Relaxed structures: Rh(111) on ZrN(001) (rock salt structure)

The metal film is strained to fit the substrate, and the learned potential PET-MAD placed it. DFT then relaxed the substrate's upper half and the film's two nearest planes, with the rest of the film rigid.

The substrate's slab alone (32 N and 32 Zr atoms), relaxed in r2SCAN+rVV10:
64
Lattice="3.2365 3.2365 0 -12.9461 12.9461 0 0 0 27.2617" pbc="T T F"
N 0 -0.001 5.5
N -3.236 3.236 5.5
N 0 3.236 5.5
N -6.473 6.473 5.5
N -3.236 6.473 5.5
N -9.709 9.709 5.5
N -6.473 9.709 5.5
N -9.709 12.946 5.5
Zr -1.618 1.618 5.649
Zr 1.618 1.618 5.649
Zr -4.855 4.855 5.649
Zr -1.618 4.854 5.649
Zr -8.092 8.091 5.649
Zr -4.855 8.091 5.649
Zr -11.328 11.328 5.649
Zr -8.091 11.328 5.649
Zr 0 0 7.828
N -1.618 1.618 7.828
N 1.618 1.618 7.828
Zr -3.236 3.237 7.828
Zr 0 3.236 7.828
N -4.855 4.855 7.828
N -1.618 4.855 7.828
Zr -6.473 6.473 7.828
Zr -3.236 6.473 7.828
N -8.091 8.091 7.828
N -4.855 8.091 7.828
Zr -9.71 9.71 7.828
Zr -6.473 9.71 7.828
N -11.328 11.328 7.828
N -8.091 11.328 7.828
Zr -9.71 12.946 7.828
N 0 0 10.144
Zr 1.618 1.618 10.111
N 0 3.236 10.144
Zr -4.855 4.854 10.111
Zr -1.619 4.854 10.111
Zr 1.618 4.854 10.111
N -6.473 6.473 10.144
N -3.237 6.473 10.144
N 0 6.473 10.144
Zr -8.092 8.091 10.111
Zr -4.855 8.091 10.111
N -9.71 9.709 10.144
N -6.473 9.709 10.144
Zr -11.328 11.328 10.111
Zr -8.092 11.328 10.111
N -9.71 12.946 10.144
Zr 0 3.236 12.31
Zr 3.236 3.236 12.31
Zr -3.237 6.473 12.31
Zr 0 6.472 12.31
Zr -6.473 9.709 12.31
Zr -3.237 9.709 12.31
Zr -9.71 12.946 12.31
Zr -6.473 12.946 12.31
N 1.618 1.618 12.455
N -1.619 4.854 12.455
N 1.618 4.854 12.455
N -4.855 8.091 12.455
N -1.619 8.091 12.455
N -8.092 11.327 12.455
N -4.855 11.327 12.455
N -8.092 14.564 12.455

The strained film alone (56 Rh atoms), relaxed in r2SCAN+rVV10:
56
Lattice="3.2365 3.2365 0 -12.9461 12.9461 0 0 0 27.2617" pbc="T T F"
Rh -0.815 2.104 14.571
Rh 1.728 2.798 14.571
Rh -2.665 3.953 14.571
Rh -0.122 4.647 14.571
Rh -4.514 5.803 14.571
Rh -1.971 6.496 14.571
Rh -6.363 7.652 14.571
Rh -3.821 8.346 14.571
Rh -8.213 9.502 14.571
Rh -5.67 10.195 14.571
Rh -10.062 11.351 14.571
Rh -7.519 12.045 14.571
Rh -11.912 13.201 14.571
Rh -9.369 13.894 14.571
Rh -0.435 0.637 16.756
Rh -2.285 2.486 16.756
Rh 0.258 3.18 16.756
Rh -4.134 4.336 16.756
Rh -1.591 5.029 16.756
Rh -5.984 6.185 16.756
Rh -3.441 6.879 16.756
Rh -7.833 8.035 16.756
Rh -5.29 8.728 16.756
Rh -9.682 9.884 16.756
Rh -7.139 10.578 16.756
Rh -11.532 11.734 16.756
Rh -8.989 12.427 16.756
Rh -10.838 14.277 16.756
Rh 0.639 1.712 18.934
Rh -1.211 3.562 18.934
Rh 1.332 4.255 18.934
Rh -3.06 5.411 18.934
Rh -0.517 6.105 18.934
Rh -4.91 7.261 18.934
Rh -2.367 7.954 18.934
Rh -6.759 9.11 18.934
Rh -4.216 9.803 18.934
Rh -8.609 10.959 18.934
Rh -6.066 11.653 18.934
Rh -10.458 12.809 18.934
Rh -7.915 13.502 18.934
Rh -9.764 15.352 18.934
Rh -0.826 2.098 21.121
Rh 1.717 2.791 21.121
Rh -2.675 3.947 21.121
Rh -0.132 4.641 21.121
Rh -4.524 5.796 21.121
Rh -1.981 6.49 21.121
Rh -6.374 7.646 21.121
Rh -3.831 8.339 21.121
Rh -8.223 9.495 21.121
Rh -5.68 10.189 21.121
Rh -10.073 11.345 21.121
Rh -7.53 12.038 21.121
Rh -11.922 13.194 21.121
Rh -9.379 13.888 21.121
